Relaxed structures: amorphous Ge51Nb30Si19 oxide

A learned potential made each cell by melting and quenching, and DFT then relaxed it at 0 K.

A cell of the glass, with its volume free (Ge16Nb10O69Si6), relaxed in r2SCAN+rVV10:
101
Lattice="11.6814 0 0 0 11.6814 0 0 0 11.6814" pbc="T T T"
O 3.979 6.774 0.211
O 11.36 10.254 0.167
O 1.019 2.962 0.508
O 1.421 8.008 0.478
O 7.265 9.378 0.665
O 4.42 9.478 0.706
Ge 2.207 1.788 0.933
O 10.565 1.005 1.012
Ge 5.5 6.219 0.961
Ge 8.775 8.678 1.209
O 5.548 2.184 1.513
O 1.468 0.418 1.708
O 11.008 7.339 1.709
Ge 5.858 9.112 1.674
O 5.6 4.726 1.823
Nb 11.464 11.255 1.931
O 8.426 7.208 2.117
O 3.052 2.636 2.232
O 5.676 7.453 2.197
Ge 0.86 8.006 2.221
O 9.579 9.936 2.207
O 10.127 4.793 2.345
O 0.733 9.656 2.697
Nb 4.637 3.362 2.818
O 2.213 7.08 2.795
O 6.021 10.151 3.021
Nb 9.729 6.256 3.128
O 10.741 0.01 3.603
O 3.642 4.859 3.563
Si 2.513 5.958 3.932
O 1.074 5.232 4.166
Nb 9.356 10.43 4.204
O 5.109 2.305 4.331
O 11.015 7.391 4.301
O 8.18 8.924 4.362
O 8.023 11.446 4.743
O 8.971 5.556 4.797
O 5.232 8.308 4.857
Nb 6.453 9.774 4.881
O 1.63 2.649 5.001
O 10.655 3.571 5.23
O 3.016 6.767 5.227
O 5.395 11.333 5.192
Ge 0.633 4.046 5.347
Si 5.093 1.189 5.546
O 10.521 9.824 5.727
Si 9.326 4.33 5.799
O 8.125 3.258 5.936
Si 4.333 7.43 5.879
Ge 10.865 8.017 5.893
O 1.027 0.058 6.004
O 3.637 1.104 6.235
Ge 1.98 1.501 6.261
O 5.246 6.227 6.472
O 6.151 1.663 6.651
O 0.723 8.428 6.658
O 6.795 9.455 6.767
O 0.981 4.759 6.928
O 3.76 8.483 6.959
O 9.723 7.594 7.123
Nb 0.456 10.292 7.06
Si 7.199 2.76 7.171
O 9.706 4.821 7.308
O 3.642 4.13 7.653
O 1.6 2.17 7.837
O 6.419 4.017 7.805
Ge 5.081 5.105 7.807
Ge 1.972 3.88 8.086
Ge 9.488 6.26 8.245
O 8.079 2.043 8.325
O 2.012 10.307 8.252
Ge 3.548 9.446 8.357
Ge 6.501 9.921 8.408
O 11.141 10.676 8.501
O 4.853 10.583 8.564
O 7.84 6.301 8.744
O 7.696 11.108 8.769
O 5.11 6.119 9.216
Si 7.874 0.887 9.442
O 10.522 6.271 9.64
O 3.435 8.249 9.631
O 6.497 8.633 9.595
O 1.662 4.318 9.721
Ge 6.579 6.896 9.764
O 0.303 8.517 9.901
O 6.558 1.183 10.35
Nb 0.624 10.487 10.277
O 0.374 0.711 10.375
O 9.187 0.806 10.359
O 10.654 3.214 10.517
O 5.073 3.702 10.826
O 2.319 10.235 10.931
Ge 10.613 1.523 11.016
Ge 0.451 4.068 10.964
Nb 11.217 7.325 11.102
O 3.394 1.382 11.407
Nb 5.204 2.068 11.359
O 6.773 6.45 11.443
O 9.547 8.175 11.397
Nb 3.169 8.439 11.463
O 0.289 5.633 11.655

A cell of the glass, with its volume free (Ge17Nb10O71Si6), relaxed in r2SCAN+rVV10:
104
Lattice="11.8024 0 0 0 11.8024 0 0 0 11.8024" pbc="T T T"
Ge 8.836 4.136 0.296
O 3.524 0.8 0.438
O 1.486 6.375 0.49
Nb 1.591 1.53 0.662
O 4.105 5.532 0.885
Nb 10.523 8.196 0.928
O 2.453 3.239 1.246
O 6.252 8.695 1.331
O 11.729 9.56 1.274
O 8.923 8.919 1.464
O 7.752 11.428 1.516
O 5.975 1.559 1.609
O 0.09 2.154 1.603
Nb 2.515 5.111 1.566
O 2.714 9.311 1.641
Ge 4.498 0.703 1.917
O 8.836 4.655 1.937
Ge 7.471 9.765 1.996
O 1.527 0.139 2.201
O 10.94 6.937 2.186
Si 7.317 0.987 2.352
O 8.439 2.102 2.444
O 4.903 10.836 2.362
Nb 1.404 10.013 2.481
O 0.399 4.602 2.632
Si 0.094 3.027 2.989
O 3.736 1.379 3.321
O 2.929 5.801 3.279
Ge 8.933 3.576 3.365
O 4.333 8.316 3.652
O 7.412 9.741 3.749
O 10.505 2.823 3.766
Ge 4.261 10.031 3.808
O 6.878 0.53 3.85
O 1.316 2.464 3.912
Nb 11.256 6.002 3.901
O 5.725 5.882 4
O 1.088 8.737 3.956
O 2.674 10.757 4.146
Ge 4.184 6.674 4.175
O 9.752 5.155 4.252
Nb 2.274 0.954 4.483
O 7.575 3.794 4.48
Si 6.816 10.958 4.689
O 10.963 7.522 5.016
O 0.802 5.445 5.122
O 5.293 10.56 5.107
Ge 6.81 5.188 5.202
O 0.642 0.438 5.435
Si 0.346 8.557 5.398
O 7.782 6.536 5.8
O 3.514 6.579 5.787
O 11.521 9.927 5.904
O 2.931 3.832 5.981
O 7.605 11.191 6.049
O 3.194 1.234 6.082
Ge 2.235 5.414 6.097
O 5.846 4.53 6.486
Si 11.679 11.382 6.55
O 1.294 8.064 6.645
O 9.148 8.894 6.68
O 10.138 11.772 6.89
Ge 7.952 7.671 7.093
Ge 8.869 10.6 7.059
Ge 3.023 2.6 7.209
O 6.509 8.579 7.568
O 1.678 5.594 7.746
O 0.658 11.398 7.997
O 1.566 2.34 8.126
Ge 0.937 7.146 8.104
Ge 5.591 4.192 8.155
O 4.379 2.886 8.252
O 11.019 7.069 8.293
O 8.396 6.823 8.584
O 8.229 10.637 8.691
O 6.942 3.365 8.937
Ge 6.728 9.743 8.878
O 5.365 10.853 8.873
O 10.082 4.43 9.023
O 5.156 5.619 9.046
Nb 1.014 0.894 9.337
O 11.085 1.736 9.294
O 2.985 0.476 9.467
Nb 9.851 6.242 9.591
O 1.585 7.51 9.715
Nb 11.341 3.44 10.108
O 0.211 5.341 10.265
Nb 4.519 11.751 10.302
O 2.847 5.209 10.42
O 6.911 9.014 10.453
O 5.797 1.266 10.568
Ge 6.47 2.894 10.565
Si 1.57 6.165 10.666
O 1.215 2.64 10.773
Ge 4.559 5.561 10.771
O 4.692 7.338 10.998
O 10.47 7.608 10.974
O 8.788 5.567 11.109
O 0.952 0.236 11.154
O 5.382 4.049 11.255
O 4.567 10.197 11.374
Ge 5.546 8.724 11.535
O 7.87 2.787 11.577
O 10.423 3.416 11.673

A cell of the glass, with its volume free (Ge16Nb10O69Si6), relaxed in r2SCAN+rVV10:
101
Lattice="11.6462 0 0 0 11.6462 0 0 0 11.6462" pbc="T T T"
Ge 2.725 0.813 0.031
O 4.068 1.917 0.188
O 5.198 4.279 0.172
Nb 8.587 7.702 0.271
O 7.592 1.379 0.685
Nb 10.333 10.581 0.741
O 3.989 6.746 0.841
O 10.255 8.528 0.768
O 11.136 0.642 0.927
O 1.14 6.649 1.03
O 2.612 4.214 1.118
O 7.339 8.753 1.06
O 10.253 3.291 1.166
Nb 5.474 7.871 1.213
Nb 8.374 3.01 1.257
O 8.88 6.189 1.396
Ge 2.621 5.901 1.545
O 2.628 0.023 1.595
O 1.615 9.044 2.02
Ge 10.847 1.878 2.095
O 4.505 9.186 2.207
O 9.604 10.711 2.444
O 7.43 4.081 2.476
O 6.214 6.712 2.587
Nb 2.91 10.108 2.577
Ge 7.702 5.83 2.66
O 9.233 1.694 2.79
O 0.52 1.905 3.2
O 2.938 6.118 3.242
O 6.966 10.509 3.169
Nb 8.189 11.609 3.618
O 6.904 1.465 3.837
O 0.873 4.312 4.097
O 8.561 6.205 4.099
O 2.918 10.529 4.415
Si 0.828 2.752 4.554
Ge 1.943 5.602 4.563
O 5.217 3.691 4.988
Ge 6.603 2.608 5.091
O 1.096 7.009 5.128
O 2.225 2.25 5.185
O 7.994 3.629 5.326
O 8.801 11.182 5.38
Ge 8.606 5.238 5.538
O 11.336 2.465 5.674
O 2.979 5.026 5.822
O 10.283 4.988 5.904
Si 3.395 10.563 5.988
O 4.981 10.941 6.07
Si 4.324 4.239 6.247
O 6.425 1.586 6.502
O 2.944 9.104 6.557
O 7.915 6.261 6.732
Nb 1.332 8.038 6.717
O 2.643 0.095 6.802
O 0.02 9.134 6.757
Ge 2.598 1.836 6.864
Ge 10.701 3.594 6.856
O 5.171 5.367 7.048
Si 5.87 0.206 7.102
Ge 8.749 10.749 7.069
O 3.928 2.944 7.162
O 8.978 9.03 7.377
O 9.385 2.745 7.636
O 7.108 10.953 7.648
O 9.816 0.109 8.015
O 0.202 4.253 8.013
O 1.175 6.779 8.127
O 1.487 2.034 8.172
Nb 8.481 7.415 8.163
O 4.967 0.593 8.411
Si 5.543 6.104 8.426
O 9.949 6.228 8.425
O 6.557 7.374 8.437
Si 9.586 1.564 8.751
O 4.385 9.563 8.836
Ge 11.579 5.909 9.071
O 4.187 6.667 9.167
O 6.273 4.906 9.266
O 8.178 1.454 9.591
O 10.839 2.016 9.659
Nb 0.921 2.995 9.721
Ge 4.735 11.07 9.682
Ge 3.996 8.232 9.917
O 2.79 3.699 9.965
O 8.619 7.844 10.056
O 0.274 4.7 10.349
O 11.458 7.32 10.295
O 3.224 11.233 10.545
O 2.384 8.289 10.63
O 6.135 11.214 10.738
Ge 7.641 0.397 10.864
Ge 6.528 4.959 10.971
O 8.941 10.869 11.146
O 1.378 1.794 11.187
O 5.13 8.67 11.164
O 7.949 3.987 11.357
Ge 3.641 3.58 11.475
O 0.348 10.063 11.542
O 6.746 6.571 11.577
Nb 0.768 8.179 11.583

A cell of the glass, with its volume free (Ge17Nb10O71Si6), relaxed in r2SCAN+rVV10:
104
Lattice="11.7615 0 0 0 11.7615 0 0 0 11.7615" pbc="T T T"
O 10.215 3.883 0.072
Nb 8.885 5.398 0.319
Nb 10.713 7.976 0.281
Ge 4.473 7.948 0.401
O 10.017 0.96 0.452
O 3.137 3.952 0.603
Nb 0.45 4.782 0.669
O 10.793 6.037 1.068
O 0.554 8.66 1.1
O 5.904 8.695 1.075
Nb 8.361 0.197 1.255
O 4.24 1.07 1.293
O 1.663 6.035 1.347
Nb 4.202 2.708 1.768
O 0.594 3.378 1.792
O 3.397 8.09 1.772
Ge 1.726 7.686 1.933
O 9.694 8.318 1.863
O 7.841 1.88 1.977
O 8.108 5.839 1.985
O 6.728 11.221 2.082
O 9.397 10.983 2.458
Ge 6.166 9.649 2.557
O 5.77 3.278 2.713
Ge 9.183 9.363 3.136
Si 7.18 2.681 3.235
O 2.89 2.811 3.152
O 7.522 8.996 3.495
Ge 8.627 5.484 3.626
O 1.226 7.721 3.575
Nb 1.124 3.176 3.746
O 8.255 3.789 3.713
O 4.831 9.579 3.671
O 10.997 2.457 3.797
O 10.344 5.739 3.816
O 0.94 4.869 4.328
O 11.471 11.519 4.505
O 6.9 1.774 4.561
O 10.169 9.197 4.562
O 7.719 6.428 4.786
Si 1.609 7.984 5.121
Si 4.303 9.397 5.189
Nb 11.088 1.423 5.315
O 1.168 2.115 5.298
Ge 11.327 5.781 5.312
O 3.207 8.178 5.304
Si 11.256 10.129 5.328
O 0.889 9.376 5.562
O 3.517 10.778 5.592
O 9.217 1.426 5.663
Si 7.705 1.928 5.968
O 0.912 6.788 5.963
O 10.99 4.22 6.221
O 10.142 6.735 6.327
Ge 8.427 6.869 6.341
O 5.469 9.164 6.274
O 7.703 3.48 6.45
O 10.713 10.72 6.739
O 7.946 8.438 6.947
O 7.084 1.03 7.148
Ge 3.211 11.284 7.221
O 1.663 0.33 7.34
O 11.215 1.867 7.334
O 7.616 5.876 7.553
O 4.284 0.817 7.662
Si 7.762 4.296 7.848
Nb 11.087 3.911 8.043
Nb 6.411 8.915 7.975
O 1.269 3.32 8.211
O 11.281 8.543 8.333
Ge 5.885 0.661 8.351
O 3.026 9.989 8.392
Ge 10.69 10.176 8.4
O 9.246 4.001 8.503
O 11.59 5.651 8.49
O 4.963 7.822 8.543
O 6.093 10.672 8.513
Nb 0.676 1.151 8.701
O 2.161 7.317 8.735
O 6.591 3.804 8.832
O 9.044 10.557 8.825
Ge 0.433 7.222 9.021
Ge 3.431 8.458 9.123
O 11.698 11.3 9.326
O 11.036 2.364 9.739
Ge 2.158 3.466 9.727
O 3.626 4.415 9.664
O 7.307 8.649 9.733
O 5.861 1.464 9.867
O 2.028 1.709 9.971
Ge 8.438 9.822 10.312
Ge 6.766 2.965 10.383
O 8.229 1.997 10.652
O 1.007 4.378 10.691
O 0.169 7.166 10.729
O 3.636 8.745 10.844
O 10.022 9.374 11
Ge 9.902 2.282 11.085
O 7.647 4.488 11.129
O 9.126 6.936 11.152
Ge 4.302 4.7 11.276
O 7.841 10.972 11.461
O 5.465 3.395 11.599
O 4.868 6.302 11.632

A cell of the glass, with its volume free (Ge16Nb8O66Si7), relaxed in r2SCAN+rVV10:
97
Lattice="11.3885 0 0 0 11.3885 0 0 0 11.3885" pbc="T T T"
Nb 3.017 2.073 0.349
Si 4.759 10.405 0.325
O 3.833 0.374 0.38
Ge 7.749 6.966 0.449
O 3.549 5.379 0.638
Ge 7.938 9.988 0.681
O 6.318 10.669 0.654
Ge 11.183 3.186 0.81
O 8.885 5.689 0.817
O 6.155 6.368 0.774
Si 8.486 1.307 1.023
Nb 5.338 4.677 1.139
O 9.791 2.233 1.222
O 1.352 2.444 1.185
O 4.191 2.971 1.442
O 8.129 8.399 1.364
O 4.256 9.336 1.447
O 8.861 11.188 1.544
O 2.051 7.829 1.563
O 7.251 1.843 1.918
O 11.252 4.519 1.94
Ge 3.007 6.39 1.926
Ge 10.02 5.722 2.144
O 10.739 7.314 2.244
O 6.317 4.269 2.702
O 4.577 6.252 2.801
Ge 0.929 7.486 2.925
Ge 4.721 9.619 3.101
O 6.475 9.431 3.242
Ge 6.983 2.772 3.349
O 1.906 6.003 3.31
O 4.306 11.293 3.397
O 9.239 5.485 3.657
O 3.891 8.468 4.138
O 8.442 3.03 4.239
O 0.891 8.5 4.31
O 5.834 2.109 4.454
O 8.559 11.169 4.609
Nb 4.567 6.664 4.69
Ge 7.325 9.923 4.708
Ge 5.033 0.624 4.829
Si 9.056 4.4 4.864
O 4.104 4.922 5.268
O 8.232 8.566 5.276
O 10.637 1.391 5.368
O 6.163 7.015 5.429
O 1.56 3.482 5.551
O 6.017 10.749 5.592
O 10.394 4.043 5.678
O 7.926 5.169 5.75
Ge 1.964 8.476 5.698
O 3.738 1.106 5.867
Ge 8.041 6.938 5.941
O 2.973 6.989 5.915
O 2.482 10.115 5.864
Ge 9.598 0.123 5.99
O 9.941 6.841 6.062
Ge 0.073 2.688 6.204
Nb 2.523 4.808 6.384
O 10.604 10.134 6.401
O 1.265 1.346 7.13
O 0.931 8.24 7.111
Nb 2.931 0.02 7.208
O 1.092 5.642 7.243
O 8.68 0.615 7.421
Nb 10.843 6.642 7.625
O 7.993 7.173 7.667
O 3.293 3.889 7.798
O 4.31 10.228 7.761
Ge 11.321 9.598 7.933
O 11.135 2.905 7.989
O 1.386 10.632 8.395
O 3.699 1.283 8.505
O 10.079 5.28 8.605
O 5.82 8.236 8.589
O 5.652 3.091 8.667
O 10.565 8.18 8.725
Si 4.063 2.811 8.768
Si 5.438 9.8 8.846
Nb 0.344 1.059 8.884
Si 6.938 7.1 8.86
O 6.719 10.807 8.872
O 6.302 5.607 9.009
O 10.461 10.879 8.993
Nb 8.497 0.152 9.337
O 8.172 3.625 9.251
Ge 9.947 3.589 9.253
Si 6.655 4.084 9.466
O 9.98 1.717 9.637
O 1.45 1.389 10.229
O 7.808 7.422 10.181
O 3.528 3.135 10.276
O 4.627 9.775 10.255
O 8.668 10.028 10.466
O 11.012 3.937 10.639
O 7.919 1.181 10.871
O 6.237 3.941 11.062

A cell of the glass, with its volume free (Ge16Nb10O69Si6), relaxed in r2SCAN+rVV10:
101
Lattice="11.3931 0 0 0 11.3931 0 0 0 11.3931" pbc="T T T"
O 9.252 1.016 0.103
O 6.858 5.809 0.234
O 2.122 3.168 0.301
O 11.069 7.534 0.274
O 8.55 8.438 0.625
Nb 1.152 10.889 0.768
Ge 9.965 4.558 0.896
O 2.179 5.974 0.961
Ge 7.842 6.913 1.158
O 6.764 1.929 1.399
Ge 10.155 8.538 1.391
O 10.974 10.059 1.544
O 2.592 10.182 1.621
O 9.231 5.93 1.697
Ge 4.981 7.142 1.728
O 0.826 1.102 1.837
O 10.083 3.307 2.052
O 4.346 5.644 2.283
O 6.637 7.364 2.328
O 5.287 11.027 2.345
O 1.088 4.086 2.603
O 4.186 8.347 2.712
Ge 5.888 1.237 2.752
Nb 2.446 5.357 2.824
Ge 3.909 10.046 2.82
Nb 0.085 2.331 3.008
O 9.86 8.048 3.057
O 4.523 2.21 3.211
O 10.011 1.267 3.694
O 1.671 6.763 3.777
O 7.047 1.344 4.046
O 3.307 4.356 4.184
O 8.25 5.452 4.18
Ge 9.27 6.915 4.267
O 3.22 10.4 4.34
Ge 8.596 0.715 4.533
Si 4.374 3.18 4.527
O 8.353 10.377 4.474
O 1.006 2.421 4.593
O 5.873 3.779 4.78
O 10.771 6.562 5.08
Si 0.825 7.303 5.07
O 0.916 8.927 5.059
O 8.256 7.852 5.311
Ge 7.067 4.893 5.359
O 3.675 2.374 5.74
Si 8.137 9.392 5.745
Nb 2.234 9.994 5.992
O 1.675 0.295 6.076
O 6.041 6.171 6.065
O 8.729 1.203 6.211
Nb 1.814 2.279 6.428
O 1.554 6.873 6.437
O 6.652 9.497 6.388
O 8.03 4.093 6.618
O 4.001 9.511 6.692
O 9.328 9.756 6.775
O 1.857 4.206 6.885
O 11.364 2.203 7.123
Ge 8.09 2.444 7.242
Si 5.416 9.54 7.411
O 6.449 1.942 7.641
Nb 5.279 6.057 7.787
O 1.521 9.557 7.76
O 4.949 4.228 7.89
Nb 1.688 5.7 7.943
O 2.42 1.806 8.141
O 3.516 6.504 8.141
Ge 9.628 10.099 8.436
O 5.633 10.789 8.413
Si 10.737 1.72 8.53
O 11.24 5.725 8.452
O 5.492 8.218 8.482
O 10.637 0.083 8.635
O 9.179 2.336 8.652
Ge 5.519 2.835 8.832
O 6.697 5.96 8.956
O 10.283 8.58 9.042
O 8.124 10.263 9.264
Ge 1.785 9.031 9.385
O 1.361 7.321 9.516
O 2.154 4.565 9.574
O 0.325 2.204 9.733
Si 6.672 10.804 9.667
O 4.261 2.336 9.882
O 6.824 3.485 9.89
Nb 10.715 6.963 9.858
O 3.408 9.432 9.881
Nb 2.294 2.155 10.039
O 9.037 6.149 10.022
O 6.734 0.922 10.192
Ge 7.601 5.089 10.211
Ge 4.893 8.622 10.195
O 0.813 9.852 10.592
O 6.05 9.785 10.785
O 2.254 0.563 10.929
O 11.246 4.987 11.148
O 8.724 3.88 11.204
Ge 1.64 4.78 11.244
Nb 7.871 2.012 11.278
O 4.702 7.368 11.366
